Relaxed structures from a DFT study of gaseous HfF4(NH3); name: amminetetrafluorohafnium

They can include metastable forms and fragments. An ion may have rearranged or come apart. Learned potentials proposed many of the starting structures.

The neutral form of HfF4(NH3) (4 F, 3 H, 1 Hf and 1 N atoms, singlet), relaxed in ωB97X-D3(BJ):
9
pbc="F F F"
Hf -0.954 -0.538 -0.057
F 0.235 -1.883 -0.762
F -1.351 0.963 -1.201
F -2.622 -1.483 -0.148
F -0.871 -0.194 1.839
N 1.155 0.651 0.068
H 1.122 1.504 -0.482
H 1.914 0.077 -0.285
H 1.37 0.903 1.028

The cation of HfF4(NH3) (4 F, 3 H, 1 Hf and 1 N atoms, charge +1, doublet), relaxed in ωB97X-D3(BJ):
9
pbc="F F F"
Hf -0.14 -2.029 -0.388
F -1.977 -2.443 -0.422
F 0.749 -2.926 1.009
F 0.68 -2.354 -2.051
F 0.006 -0.078 -0.023
N 0.17 2.459 0.469
H 0.103 1.418 0.265
H 0.279 2.805 1.425
H 0.13 3.148 -0.284

The anion of HfF4(NH3) (4 F, 3 H, 1 Hf and 1 N atoms, charge -1, doublet), relaxed in ωB97X-D3(BJ):
9
pbc="F F F"
Hf 1.205 0.926 -0.809
F -0.299 -0.185 -1.486
F 2.516 0.099 -2.034
F 0.336 1.147 0.968
F 2.175 2.643 -0.694
N -1.778 -1.164 1.091
H -1.285 -1.988 1.418
H -1.265 -0.365 1.457
H -1.606 -1.113 0.089
